Relaxed surfaces of Y2CO5 (C2/c)

Miller indices refer to the conventional cell with roughly a = 11.5 Å, b = 6.7 Å, c = 15.6 Å, beta = 104.4°. A slab's termination, or an adsorbate's site, needn't be the most stable one. Unless it was free, the lattice is the bulk crystal's, which may come from another functional.

A (001) slab (6 C, 30 O and 12 Y atoms), relaxed in r2SCAN+rVV10:
48
Lattice="6.6549 0 0 -3.3233 5.7657 0 0 0 28.8961" pbc="T T F"
O 2.226 1.912 7.598
O -1.1 3.843 7.931
O 2.22 5.76 7.931
Y 1.153 3.772 8.335
Y 1.146 0.051 8.355
Y 4.377 1.916 8.355
O 3.119 0.362 9.63
O 0.376 1.916 9.599
O 3.147 3.516 9.599
O 0.783 4.41 10.607
C -0.285 1.917 10.692
O 5.096 1.916 10.659
C 3.477 4.09 10.692
O -2.539 5.193 10.658
C 0.149 5.514 10.69
O 0.296 1.921 11.837
O 3.183 3.589 11.837
O 3.21 0.204 11.864
Y 1.128 3.815 13.004
Y 1.131 0.034 13.063
Y 4.398 1.92 13.063
O 5.561 0.018 13.529
O -1.13 3.84 13.528
O 2.232 1.9 13.698
O 1.1 3.866 15.198
O 4.462 1.926 15.368
O -2.229 5.748 15.368
Y -1.066 3.846 15.833
Y 2.201 5.732 15.833
Y 2.204 1.95 15.892
O 0.121 5.562 17.032
O 0.148 2.177 17.059
O 3.035 3.844 17.059
C 3.183 0.252 18.206
O 5.871 0.573 18.238
C -0.145 1.676 18.204
O -1.764 3.85 18.237
C 3.617 3.848 18.204
O 2.548 1.356 18.289
O 0.184 2.25 19.297
O 2.955 3.85 19.297
O 0.213 5.404 19.266
Y -1.045 3.85 20.541
Y 2.186 5.715 20.541
Y 2.179 1.993 20.562
O 1.112 0.006 20.965
O 4.432 1.923 20.965
O 1.106 3.854 21.298

A (001) slab (12 C, 60 O and 24 Y atoms), relaxed in r2SCAN+rVV10 with the first 54 atoms held:
96
Lattice="6.6549 0 0 -3.3233 5.7657 0 0 0 43.9692" pbc="T T F"
O 5.564 0.029 13.518
O -1.126 3.831 13.51
O 2.226 1.896 13.71
O 1.105 3.87 15.187
O 4.457 1.935 15.386
O -2.232 5.736 15.378
Y -1.044 3.846 15.823
Y 2.198 5.728 15.836
Y 2.199 1.954 15.906
O 0.167 2.207 17.094
O 2.926 3.848 17.132
O 0.134 5.545 17.058
C 3.18 0.255 18.219
O 5.866 0.575 18.216
C -0.153 1.675 18.216
O -1.776 3.854 18.15
C 3.608 3.854 18.214
O 2.546 1.357 18.282
O 0.148 2.218 19.339
O 0.192 5.428 19.301
O 3.057 3.857 19.375
Y -1.085 3.852 20.526
Y 2.174 1.987 20.61
Y 2.185 5.735 20.596
O 1.094 0.033 21.046
O 4.405 1.901 21.054
O 1.121 3.861 21.246
O -1.149 3.846 22.723
O 5.545 0.04 22.915
O 2.201 1.909 22.923
Y 4.441 1.972 23.373
Y 1.056 3.856 23.443
Y -2.202 5.721 23.359
O 3.569 3.851 24.595
O -0.177 5.489 24.63
O -0.221 2.28 24.668
O 0.749 0.585 25.687
C 3.447 0.267 25.753
O 4.083 1.367 25.753
C 0.114 1.686 25.751
O 1.747 3.853 25.819
C 3.018 3.854 25.755
O 3.7 3.86 26.837
O -0.163 2.162 26.911
O -0.196 5.5 26.876
Y 4.429 1.98 28.133
Y 1.016 3.861 28.147
Y -2.227 5.753 28.063
O 5.492 0.007 28.583
O 2.204 1.971 28.591
O -1.134 3.838 28.783
O 1.068 0.046 30.26
O 4.385 1.912 30.451
O 1.097 3.877 30.459
O 2.231 1.911 7.597
O -1.098 3.846 7.932
O 2.221 5.758 7.933
Y 1.157 3.771 8.331
Y 1.149 0.051 8.354
Y 4.382 1.916 8.36
O 3.116 0.371 9.634
O 0.367 1.916 9.587
O 3.15 3.513 9.6
O 0.785 4.415 10.602
C -0.279 1.917 10.69
O 5.101 1.915 10.671
C 3.479 4.088 10.692
O -2.537 5.19 10.66
C 0.149 5.517 10.69
O 0.319 1.921 11.825
O 3.182 3.587 11.838
O 3.211 0.202 11.866
Y 1.13 3.815 12.994
Y 1.131 0.034 13.063
Y 4.391 1.92 13.068
Y 5.558 0.022 30.901
Y 2.164 1.908 30.906
Y -1.159 3.892 30.976
O 2.976 0.021 32.144
O 0.084 1.74 32.103
O 3.444 4.121 32.132
C 3.574 0.025 33.279
O 4.849 0.027 33.299
C -0.177 2.19 33.279
O 2.509 2.517 33.31
C 3.148 3.62 33.277
O -0.813 3.293 33.367
O 0.178 1.571 34.335
O 2.927 0.026 34.382
O 3.477 4.194 34.369
Y 5.567 0.026 35.61
Y 2.145 1.89 35.616
Y -1.186 3.936 35.638
O 4.405 1.949 36.037
O 1.069 3.861 36.037
O 1.063 0.03 36.372
